Relaxed structures from a DFT study of randomly placed interstitial B atoms in Al (Fm-3m); 12.0 per 100 lattice sites

They can include metastable forms, forms that only their symmetry keeps from distorting, and reference structures, such as a clean host or a free molecule. Many lattices were held, and may come from another functional. Learned potentials proposed many of the starting structures, and made any amorphous part.

A periodic cell (208 Al and 25 B atoms), relaxed in PBEsol with the lattice free:
233
Lattice="4.1877 -10.2031 10.2448 4.1275 -8.1848 -12.2925 14.5478 6.1239 0.0437" pbc="T T T"
Al 18.758 -4.104 -10.363
B 14.583 -2.281 -10.363
Al 6.317 -8.21 -10.268
Al 10.283 -4.16 -10.287
Al 16.702 -2.095 -10.328
Al 8.389 -6.268 -10.23
Al 12.355 -6.14 -10.22
Al 14.544 -4.397 -10.18
B 8.408 -10.359 -8.341
Al 6.241 -10.295 -8.299
Al 6.247 -6.234 -8.271
Al 8.289 -8.192 -8.189
Al 18.712 -6.315 -8.174
Al 10.368 -6.207 -8.162
Al 8.394 -4.195 -8.182
B 18.621 -4.169 -8.215
Al 14.476 -2.162 -8.166
Al 16.431 -0.198 -8.17
Al 10.544 -10.233 -8.132
Al 4.17 -8.164 -8.146
Al 12.43 -8.14 -8.121
Al 14.571 -6.167 -8.101
Al 12.44 -4.434 -8.128
Al 16.477 -4.148 -8.098
B 12.284 -2.358 -8.045
Al 6.14 -4.163 -6.305
Al 10.467 -12.322 -6.16
Al 8.311 -10.296 -6.173
Al 12.525 -10.258 -6.162
Al 14.509 -8.165 -6.194
Al 4.05 -6.281 -6.179
Al 6.244 -12.287 -6.082
Al 10.404 -8.168 -6.109
Al 6.103 -8.116 -6.128
Al 18.732 -8.113 -6.082
Al 12.482 -6.156 -6.072
Al 16.593 -6.172 -6.129
Al 8.292 -6.041 -6.079
B 3.972 -4.175 -6.135
Al 10.375 -4.22 -6.089
Al 8.253 -2.171 -6.144
Al 16.521 -2.057 -6.106
B 8.216 -8.157 -6.013
Al 14.552 -4.153 -6.039
Al 18.699 -4.122 -6.041
Al 14.43 -0.072 -6.026
Al 12.46 -2.174 -5.934
Al 8.296 -12.173 -4.159
B 16.557 -10.054 -4.157
Al 4.088 -8.164 -4.208
Al 10.456 -14.201 -4.116
Al 12.516 -12.282 -4.103
Al 16.598 -12.245 -4.051
Al 10.451 -10.424 -4.132
Al 14.432 -10.283 -4.069
Al 6.234 -10.222 -4.136
Al 12.745 -8.182 -4.086
Al 16.596 -7.944 -4.053
Al 6.2 -6.185 -4.051
Al 18.693 -6.093 -4.089
B 6.402 -4.061 -4.15
Al 16.59 -4.127 -4.13
Al 10.368 -2.224 -4.139
Al 14.598 -2.113 -4.102
Al 8.094 -0.041 -4.091
Al 12.407 0 -4.148
Al 16.533 0.015 -4.115
Al 14.541 2.075 -4.123
Al 18.751 -10.177 -4.044
Al 20.729 -8.157 -4.034
Al 10.521 -6.124 -4.003
Al 14.533 -6.099 -4.038
Al 4.206 -4.077 -4.021
Al 12.492 -4.146 -4.046
Al 6.257 -1.97 -4.039
B 10.202 -0.107 -4.008
Al 8.452 -16.078 -3.896
B 10.649 -8.302 -3.947
Al 8.425 -8.199 -3.911
Al 8.497 -4.184 -3.904
Al 18.678 -12.218 -2.208
Al 10.835 -16.488 -2.14
Al 12.497 -14.283 -2.076
Al 8.12 -13.939 -2.11
Al 6.14 -12.118 -2.101
Al 16.595 -10.155 -2.053
Al 4.114 -6.02 -2.056
Al 18.62 -4.174 -2.063
Al 2.111 -3.999 -2.113
Al 16.552 -14.327 -2.039
Al 14.514 -12.326 -2.046
Al 10.378 -12.235 -2.036
Al 8.275 -10.265 -2.03
Al 12.487 -10.274 -2.014
B 4.124 -8.168 -2.046
Al 6.287 -8.205 -2.049
Al 14.43 -8.109 -1.985
Al 18.679 -8.076 -2.041
Al 16.552 -6.082 -2.031
Al 14.556 -4.115 -2.019
Al 10.582 -4.037 -1.973
Al 12.607 -2.201 -2.013
Al 4.236 -2.098 -1.981
Al 16.506 -2.106 -2.026
B 12.752 -0.078 -2.016
Al 6.205 -0.019 -2.019
Al 14.851 0.065 -2.007
Al 12.599 2.045 -2.015
Al 14.667 4.118 -1.983
Al 8.489 -18.169 -1.876
Al 20.886 -10.083 -1.907
Al 8.266 -6.335 -1.943
Al 12.479 -6.084 -1.935
Al 6.299 -4.139 -1.943
Al 8.325 -2.067 -1.929
Al 10.547 0.027 -1.928
Al 10.379 -8.172 -1.83
B 8.845 -15.9 -1.66
B 8.47 -4.249 -1.716
Al 10.205 -14.506 -0.433
Al 20.636 -8.074 -0.149
Al 16.568 -7.991 -0.072
Al 18.618 -6.025 -0.09
Al 12.431 -12.331 -0.042
Al 16.584 -12.321 0.031
Al 8.263 -12.177 -0.011
Al 14.308 -10.264 0.015
Al 18.63 -10.273 -0.039
Al 6.296 -10.191 0.015
Al 10.376 -10.248 -0.025
Al 12.431 -8.192 -0.002
Al 14.499 -6.079 -0.018
Al 4.177 -4.146 -0.021
Al 16.541 -4.035 0.038
Al 2.16 -2.085 -0.004
Al 4.294 -0.095 0.014
Al 8.163 -0.05 0.004
Al 6.229 2.026 0.021
B 16.428 -10.117 0.058
Al 8.28 -8.188 0.061
Al 4.167 -8.138 0.108
Al 6.234 -6.159 0.106
Al 10.407 -6.125 0.07
Al 12.471 -4.069 0.053
Al 6.266 -2.083 0.055
Al 10.449 -2.13 0.115
Al 14.586 -2.026 0.064
Al 12.518 0.017 0.145
Al 16.645 0.023 0.069
Al 14.688 2.046 0.075
Al 10.282 2.087 0.059
B 10.298 -0.013 0.196
Al 12.525 3.867 0.228
Al 8.182 -16.467 0.282
Al 8.385 -4.046 0.354
B 10.439 -14.284 1.67
Al 14.471 -8.127 1.795
Al 4.18 -2.112 1.844
Al 8.193 -14.278 1.948
B 20.497 -8.266 1.941
Al 14.507 -4.042 1.89
Al 6.156 -12.209 1.988
Al 10.375 -12.172 2.029
Al 12.388 -10.291 2.01
Al 8.336 -10.222 2.042
Al 10.394 -8.208 2.006
Al 18.378 -8.059 2.048
Al 12.407 -6.126 1.993
Al 2.113 -4.192 2.004
Al 6.261 -4.129 2.029
Al 14.568 -0.019 2.033
Al 14.349 -12.308 2.087
Al 6.288 -8.144 2.089
Al 8.365 -6.164 2.09
Al 4.205 -6.124 2.062
Al 16.43 -6.055 2.056
B 18.548 -5.842 2.052
Al 10.455 -4.075 2.128
Al 12.478 -2.021 2.088
Al 16.647 -1.922 2.079
Al 6.315 -0.013 2.072
Al 16.585 -10.373 2.204
Al 18.653 -3.763 2.188
Al 8.303 -2.022 2.168
Al 12.541 1.966 2.156
Al 10.376 0.038 2.311
Al 6.311 -10.192 3.909
B 14.422 -8.128 3.877
Al 8.291 -12.226 4.034
Al 10.416 -10.287 4.049
Al 14.438 -10.287 4.045
Al 12.285 -8.201 3.998
B 14.552 -3.847 3.992
Al 8.434 -8.167 4.054
Al 16.598 -8.202 4.138
Al 20.581 -8.198 4.087
Al 6.348 -6.144 4.088
Al 10.44 -6.119 4.091
Al 14.498 -5.998 4.129
Al 4.253 -4.294 4.12
Al 8.35 -4.094 4.105
Al 12.384 -4.025 4.1
Al 10.367 -2.039 4.117
Al 12.472 0.006 4.128
Al 4.208 -8.022 4.181
Al 18.496 -6.056 4.225
Al 14.588 -1.745 4.153
Al 16.707 0.034 4.18
Al 16.713 -3.886 4.271
B 6.488 -10.131 6.015
Al 12.422 -2.006 6.027
Al 6.223 -12.297 6.065
Al 8.592 -10.216 6.105
Al 10.455 -8.157 6.115
Al 14.443 -8.18 6.067
Al 6.348 -7.982 6.147
Al 8.42 -6.127 6.134
Al 10.376 -4.093 6.134
Al 4.22 -6.082 6.225
Al 12.288 -6.093 6.172
Al 16.578 -6.116 6.239
Al 18.838 -3.98 6.159
Al 14.592 -3.924 6.188
B 14.387 -6.058 6.3
Al 16.711 -1.927 6.255
Al 6.501 -10.233 8.179
Al 12.358 -8.178 8.238
Al 8.506 -8.089 8.151
Al 10.459 -6.094 8.217
B 4.36 -10.024 8.289
Al 16.747 -3.884 8.346
Al 14.525 -6.246 8.39
B 16.692 -6.034 8.392

A periodic cell (208 Al and 25 B atoms), relaxed in PBEsol with the lattice free:
233
Lattice="4.2414 -8.3053 -12.3165 -12.3623 4.2256 -8.1387 8.1581 12.3215 -4.1224" pbc="T T T"
Al -1.826 4.009 -22.594
Al 0.043 6.176 -22.596
Al 0.17 4.16 -20.707
Al -1.966 6.119 -20.702
B -4.246 1.892 -20.57
Al -2.071 1.983 -20.624
Al -4.112 4.035 -20.628
Al 2.101 6.119 -20.568
Al 0.104 8.2 -20.527
Al -6.068 -2.207 -20.446
Al -4.037 -0.235 -20.433
Al 0.273 1.95 -19.022
Al 6.369 3.82 -18.551
Al -3.909 5.786 -18.648
B 6.476 5.918 -18.615
B -1.811 6.14 -18.594
B 4.033 7.995 -18.56
B -1.695 1.943 -18.5
Al 4.357 1.996 -18.521
B 2.264 2.167 -18.483
Al -1.524 4.043 -18.542
Al 4.275 5.878 -18.506
Al -6.096 -4.174 -18.436
Al -3.998 -2.459 -18.408
Al -8.139 -2.143 -18.429
Al -1.838 -0.208 -18.444
Al -6.118 -0.129 -18.381
Al -3.859 1.78 -18.41
Al 2.024 4.286 -18.417
Al 0.276 6.298 -18.428
Al -2.032 8.271 -18.447
Al 1.927 8.394 -18.408
Al -0.074 10.363 -18.409
B -3.973 -0.419 -18.266
Al -3.982 -4.274 -16.535
Al 4.141 -0.043 -16.451
Al 6.211 2.058 -16.533
Al 6.27 5.93 -16.464
Al 0.187 -4.19 -16.422
Al -6.115 -2.181 -16.355
Al -1.904 -2.162 -16.366
Al 1.991 -2.102 -16.395
Al -6.186 2.125 -16.36
Al -1.867 2.128 -16.374
Al 8.39 3.989 -16.418
Al 12.364 3.992 -16.42
Al 4.063 4.103 -16.413
Al -1.998 6.143 -16.409
Al 4.145 8.193 -16.414
B -6.491 -0.072 -16.273
Al 0.082 -0.096 -16.34
Al -8.575 0.172 -16.302
Al 1.996 2.023 -16.338
B -4.002 2.189 -16.289
Al -4.088 4.296 -16.34
Al 2.068 6.23 -16.33
Al -4.222 8.325 -16.319
B -2.068 8.319 -16.289
Al 0.106 8.346 -16.291
Al 2.055 10.294 -16.337
Al -2.136 10.463 -16.297
Al 0.063 4.194 -16.22
Al -4.26 0.016 -16.148
B 8.44 0.089 -14.643
Al 6.231 -0.023 -14.514
Al 0.416 -6.282 -14.355
Al -1.899 -4.244 -14.374
Al -3.997 -2.115 -14.408
Al 0.064 -2.116 -14.354
Al -1.952 -0.005 -14.404
Al 0.013 2.042 -14.36
Al 3.925 2.003 -14.415
B 6.025 2.131 -14.399
Al 10.342 3.981 -14.374
Al 2.1 4.132 -14.354
Al 8.27 6.145 -14.369
Al 3.969 6.189 -14.376
B 6.089 6.278 -14.358
Al -6.219 8.369 -14.442
Al 2.048 -4.127 -14.283
Al 4.242 -2.086 -14.316
Al 2.077 -0.07 -14.31
Al 8.212 2.191 -14.314
Al -2.017 4.189 -14.266
Al -6.207 4.545 -14.287
Al -4.062 6.186 -14.311
Al 0.069 6.198 -14.306
Al 2.056 8.264 -14.306
Al 6.169 8.387 -14.345
Al -4.197 10.447 -14.33
Al -0.009 10.385 -14.262
Al -2.161 12.435 -14.27
Al -6.42 0.322 -14.186
Al -8.61 2.253 -14.223
Al -4.291 2.261 -14.194
B -6.516 2.503 -14.22
Al 6.136 4.193 -14.169
Al -2.034 8.299 -14.206
Al 4.129 10.294 -14.217
B 4.206 -4.264 -14.051
Al -0.004 -0.021 -12.374
Al -4.174 0.172 -12.355
Al -2.101 2.019 -12.393
Al 2.072 2.031 -12.435
Al 0.016 4.13 -12.428
Al 0.094 -4.123 -12.277
Al -1.813 -2.104 -12.321
Al 2.053 -2.054 -12.295
Al 4.17 -0.109 -12.311
Al 6.137 1.989 -12.273
Al 4.025 4.166 -12.269
Al 10.511 5.997 -12.335
Al -2.078 6.193 -12.289
Al 2.107 6.182 -12.315
B -6.213 8.141 -12.329
Al 0.156 8.251 -12.317
Al 4.116 8.255 -12.274
Al 8.193 8.529 -12.302
Al -6.201 10.338 -12.289
Al 2.07 10.305 -12.342
Al -2.136 10.513 -12.293
Al -4.176 12.401 -12.26
Al -0.066 12.419 -12.314
Al -2.151 14.472 -12.26
Al 2.125 -6.254 -12.17
B -3.922 -1.939 -12.244
Al -8.487 0.113 -12.167
Al -10.377 2.181 -12.17
Al -4.081 4.188 -12.235
Al 8.312 4.194 -12.215
Al -8.362 4.266 -12.201
Al 6.244 6.285 -12.202
B 8.444 6.435 -12.224
Al -4.101 8.315 -12.197
Al 6.071 -2.041 -12.075
B -6.371 0.085 -12.069
Al -6.269 2.25 -12.09
Al -6.187 6.036 -12.111
B -1.97 8.379 -12.096
Al 4.177 -4.188 -11.946
Al 2.089 8.225 -10.402
Al 0.053 10.38 -10.373
Al 4.17 10.367 -10.36
Al 2.057 12.344 -10.377
Al 2.056 -4.07 -10.266
Al 0.032 -2.004 -10.28
Al 2.105 -0.183 -10.274
Al -1.999 0.045 -10.279
B 2.133 1.923 -10.288
Al -0.037 1.99 -10.306
B -0.148 4.149 -10.268
Al 6.119 4.295 -10.282
Al 4.125 6.171 -10.29
Al -2.078 12.403 -10.265
Al -0.066 14.403 -10.299
Al 4.119 -2.013 -10.174
Al -4.052 2.084 -10.215
Al 4.246 2.08 -10.229
B 6.446 2.2 -10.153
Al -2.255 4.147 -10.222
Al 2.048 4.13 -10.246
Al -10.315 4.202 -10.174
Al -4.138 6.128 -10.172
Al -0.022 6.278 -10.222
Al -6.243 8.224 -10.159
Al 10.187 8.181 -10.222
Al 6.142 8.305 -10.247
Al 6.147 -0.019 -10.144
Al -8.317 2.184 -10.149
Al -6.175 4.115 -10.146
Al -8.292 6.182 -10.139
Al 8.207 6.172 -10.113
Al -4.132 10.293 -10.066
Al -6.158 0.096 -9.975
Al -2.047 8.179 -9.998
Al -1.838 10.34 -8.362
Al -4.143 8.085 -8.27
B 2.219 8.315 -8.285
Al 2.043 10.44 -8.347
Al 4.172 12.282 -8.314
Al -0.016 12.4 -8.345
Al -2.012 -1.963 -8.202
Al 2.039 -1.938 -8.189
Al -0.012 0.002 -8.17
Al -4.042 0.06 -8.217
Al -2.048 2.023 -8.183
Al -8.223 4.136 -8.177
Al 4.075 4.179 -8.181
Al -6.135 6.124 -8.199
Al 2.086 6.138 -8.196
Al 6.145 6.185 -8.206
Al 0.039 8.222 -8.197
Al 4.326 8.236 -8.188
Al 8.163 8.237 -8.186
Al 6.187 10.306 -8.198
Al 4.12 -0.007 -8.139
Al -6.142 2.134 -8.132
Al 2.066 2.061 -8.124
Al 6.113 2.097 -8.064
Al -4.118 4.104 -8.144
Al -0.016 4.103 -8.11
Al -2.145 6.146 -8.109
Al -0.035 6.209 -6.311
Al -4.047 2.044 -6.15
Al 0.011 2.095 -6.158
Al 4.026 2.082 -6.158
Al -2.075 4.063 -6.184
Al 2.069 4.105 -6.17
Al 4.087 6.124 -6.164
Al -2.129 8.247 -6.173
Al 4.166 10.319 -6.168
Al 6.139 12.311 -6.162
Al 0.046 -2.004 -6.101
Al -1.964 0.052 -6.148
Al 1.994 0.082 -6.13
Al -6.097 4.118 -6.108
Al -4.122 6.133 -6.123
Al 6.199 8.202 -6.146
Al 2.01 8.254 -6.136
Al 8.169 10.253 -6.124
Al 4.079 8.248 -4.412
Al -6.087 1.998 -4.311
B -0.135 6.09 -4.189
Al 2.016 6.158 -4.196
Al 0.019 0.04 -4.081
Al -2.035 2.054 -4.135
Al 2.055 2.065 -4.089
Al 3.978 4.104 -4.077
Al 6.135 10.257 -4.142
Al -0.014 3.968 -3.986
Al 4.008 6.199 -2.252
Al -0.013 1.904 -1.984
Al 2.124 4.014 -1.98

A periodic cell (208 Al and 25 B atoms), relaxed in PBEsol with the lattice free:
233
Lattice="-0.0127 8.1732 12.332 -0.0806 -12.327 8.2665 16.4959 0.0661 -0.0614" pbc="T T T"
Al 8.052 -0.002 0.048
Al 16.264 0.027 -0.003
Al 4.08 0.016 0.109
B 1.897 0.151 0.279
Al 8.158 -2.104 1.969
Al 12.372 -2.06 2.006
Al 16.379 -1.936 2.041
Al 6.085 0.017 2.021
Al 14.368 0.005 2.023
Al 4.122 -2.049 2.08
Al 10.28 0.017 2.066
Al 1.998 0.093 2.368
Al 16.446 -3.926 3.84
Al 14.369 -6.038 4.041
Al 2.061 -1.995 4.048
Al 10.366 -2.035 4.039
Al 8.176 0.037 4.049
Al 12.312 0.043 4.036
Al 6.068 -5.858 4.131
Al 10.409 -5.877 4.102
Al 8.238 -4.271 4.074
Al 4.058 -4.008 4.12
Al 12.41 -3.992 4.084
B 8.174 -2.136 4.123
Al 6.004 -2.017 4.103
Al 14.329 -1.9 4.05
Al 4.107 0.054 4.124
Al 16.407 0.076 4.064
Al 10.177 1.914 4.069
Al 6.195 2.001 4.07
Al 14.399 2.026 4.056
Al 2.086 -6.105 4.234
Al 2.042 2.078 4.223
Al 16.406 -6.028 5.941
B -0.026 -3.911 6.005
Al 14.432 -8.057 6.073
Al 2.129 -7.974 6.103
Al 12.421 -6.039 6.128
Al 2.128 -4.006 6.116
Al 14.301 -3.899 6.126
Al 4.086 -1.991 6.147
Al 12.263 -1.902 6.132
Al 14.369 0.078 6.143
Al 12.255 1.786 6.138
Al 8.181 1.936 6.126
Al 16.424 2.089 6.106
B 12.233 3.884 6.145
Al 6.071 -8.25 6.243
Al 10.32 -8.053 6.201
Al 4.112 -6.044 6.196
Al 8.281 -6.036 6.219
Al 6.157 -4.022 6.184
Al 10.362 -4.018 6.161
Al -0.024 -1.804 6.153
Al 2.055 0.01 6.161
Al 6.119 0.025 6.186
Al 10.226 0.005 6.161
Al 4.097 2.022 6.164
Al 6.186 3.805 6.159
Al 10.075 4 6.237
Al 2.117 4.056 6.204
Al 8.214 -2.008 6.272
Al 2.062 -6.105 8.033
Al 6.184 -6.137 7.985
Al 10.215 -10.268 8.074
B 12.395 -10.228 8.058
Al 8.222 -8.27 8.068
Al 12.398 -8.054 8.14
B 16.404 -6.301 8.083
Al 10.297 -6.083 8.135
Al 16.389 -4.072 8.138
Al 4.162 -3.975 8.085
Al 16.403 3.927 8.133
Al 6.105 -10.227 8.245
Al 2.004 -10.076 8.226
Al 8.314 -3.992 8.16
Al 2.028 -2.01 8.154
Al 6.178 -2.007 8.194
Al 14.396 -1.742 8.218
Al 4.111 0 8.18
Al 8.165 0.02 8.245
Al 16.449 0.143 8.153
Al 2.055 2.009 8.154
Al 14.357 2.057 8.205
Al 4.109 3.987 8.231
Al 14.478 -10.225 8.278
Al 4.043 -8.144 8.309
Al 14.289 -6.032 8.27
Al 12.091 -4.013 8.252
B 14.2 -3.837 8.318
Al 10.267 -1.944 8.251
Al 12.287 0.024 8.268
Al 10.196 1.882 8.282
Al 6.135 1.974 8.263
Al 7.989 3.974 8.313
Al 12.279 4.003 8.297
Al 16.298 -8.356 8.394
B 10.09 4.032 8.43
B 2.438 -6.413 10.095
B 6.414 -6.157 10.11
Al 2.053 -4.102 10.145
Al 2.072 4.034 10.081
Al 10 -8.344 10.194
Al 8.507 -6.117 10.194
Al 4.364 -5.718 10.224
Al 14.388 0.093 10.184
Al 2.009 0.203 10.229
Al 4.137 1.981 10.238
Al 16.418 2.13 10.193
Al 14.362 4.077 10.249
Al 4.151 6.044 10.225
Al 12.419 6.129 10.179
Al 8.076 -10.297 10.273
Al 12.27 -10.296 10.258
Al 6.112 -8.315 10.266
B 12.099 -8.109 10.281
Al 0.226 -6.235 10.287
Al 10.234 -3.987 10.309
Al 6.428 -3.948 10.254
Al 4.358 -2.134 10.291
Al 0.036 -2.041 10.256
Al 12.268 -1.998 10.303
B 2.247 -1.913 10.305
Al 8.276 -1.942 10.297
Al 6.143 -0.013 10.303
Al 10.275 0.03 10.322
Al 12.334 2.042 10.272
Al 6.112 4.041 10.317
Al 8.121 6.047 10.301
Al 4.09 -10.256 10.356
Al 16.303 -10.208 10.411
Al 1.998 -8.494 10.403
Al 14.279 -8.115 10.428
Al 12.241 -5.98 10.369
Al 14.354 -4.018 10.426
Al 8.154 1.969 10.367
Al 16.464 6.232 10.361
Al 10.247 4.05 10.515
Al 14.508 -6.058 12.225
B 2.003 4.062 12.203
B 10.174 8.06 12.24
Al 12.373 8.102 12.233
Al 8.245 -8.332 12.334
Al 12.004 -8.309 12.346
Al 2.352 -6.162 12.265
Al 6.216 -6.216 12.254
Al 10.153 -6.084 12.346
Al 0.041 -4.08 12.257
Al 12.23 -4.035 12.322
Al 14.399 -2.103 12.282
Al 0.007 -0.078 12.335
Al 4.155 0.001 12.313
B 14.341 0.047 12.341
Al 2.006 1.916 12.329
Al 6.107 2.033 12.311
Al 10.269 2.052 12.337
Al 14.434 2.2 12.322
Al 4.149 4.141 12.29
Al 8.119 4.058 12.326
Al 12.358 4.118 12.282
Al 16.344 4.168 12.291
Al 14.355 6.135 12.266
Al 4.097 -8.334 12.392
Al 16.393 -8.277 12.379
Al 8.25 -4.062 12.386
Al 4.179 -4.035 12.428
Al 2.048 -2.148 12.431
Al 6.197 -2.033 12.355
Al 10.264 -2.04 12.35
Al 8.207 0.006 12.358
Al 12.202 0.022 12.358
Al 10.211 5.959 12.365
Al 6.159 6.106 12.356
B 0.238 -6.229 12.456
Al 1.923 6.187 12.47
Al 8.213 -2.095 14.249
Al 10.247 0.056 14.248
Al 14.282 -8.206 14.301
Al 8.209 -6.171 14.349
B 14.124 -5.986 14.339
Al 4.131 -2.048 14.34
Al 6.142 0.031 14.267
Al 8.184 2.109 14.275
Al 12.374 2.177 14.339
Al 6.061 4.079 14.331
Al 10.303 4.055 14.323
Al 14.38 4.174 14.347
B 6.045 -6.407 14.352
Al 12.042 -6.25 14.358
Al 16.304 -6.022 14.436
Al 6.117 -4.183 14.376
Al 2.094 -4.113 14.439
Al 10.292 -4.123 14.392
Al 14.364 -3.88 14.367
Al -0.023 -2.207 14.437
Al 12.286 -2.084 14.379
Al 1.99 -0.22 14.379
Al 4.171 2.064 14.36
Al 16.393 2.092 14.429
Al 2.045 4.085 14.401
Al 3.925 -6.204 14.472
Al 14.448 0.001 14.482
B 2.049 1.885 14.476
Al 2.047 -2.091 16.301
Al 4.152 -4.068 16.403
Al 12.299 -4.107 16.433
B 8.268 -2.267 16.374
Al 14.418 -2.079 16.398
Al 6.111 -2.03 16.38
Al 10.391 -2.044 16.44
Al 8.277 -0.069 16.449
Al 4.035 0 16.425
Al 16.423 -0.012 16.409
Al 12.532 0.061 16.419
B 6.174 0.209 16.428
B 10.402 0.176 16.368
Al 6.094 -6.276 16.512
Al 10.232 -6.151 16.469
Al 14.298 -6.185 16.491
Al 2.114 -6.149 16.54
Al 8.158 -4.377 16.458
B -0.009 -6.351 16.583
Al 0.01 -4.147 16.561
Al 12.425 -2.086 18.28
Al 10.233 -4.243 18.371
Al 14.336 -4.147 18.427
B 1.772 -1.865 18.398
Al 6.259 -4.195 18.517
Al 8.12 -2.141 18.525
Al 4.015 -1.992 18.507
Al 16.16 -2.021 18.481
B 4.155 -4.15 18.564
Al 1.967 -4.048 18.665
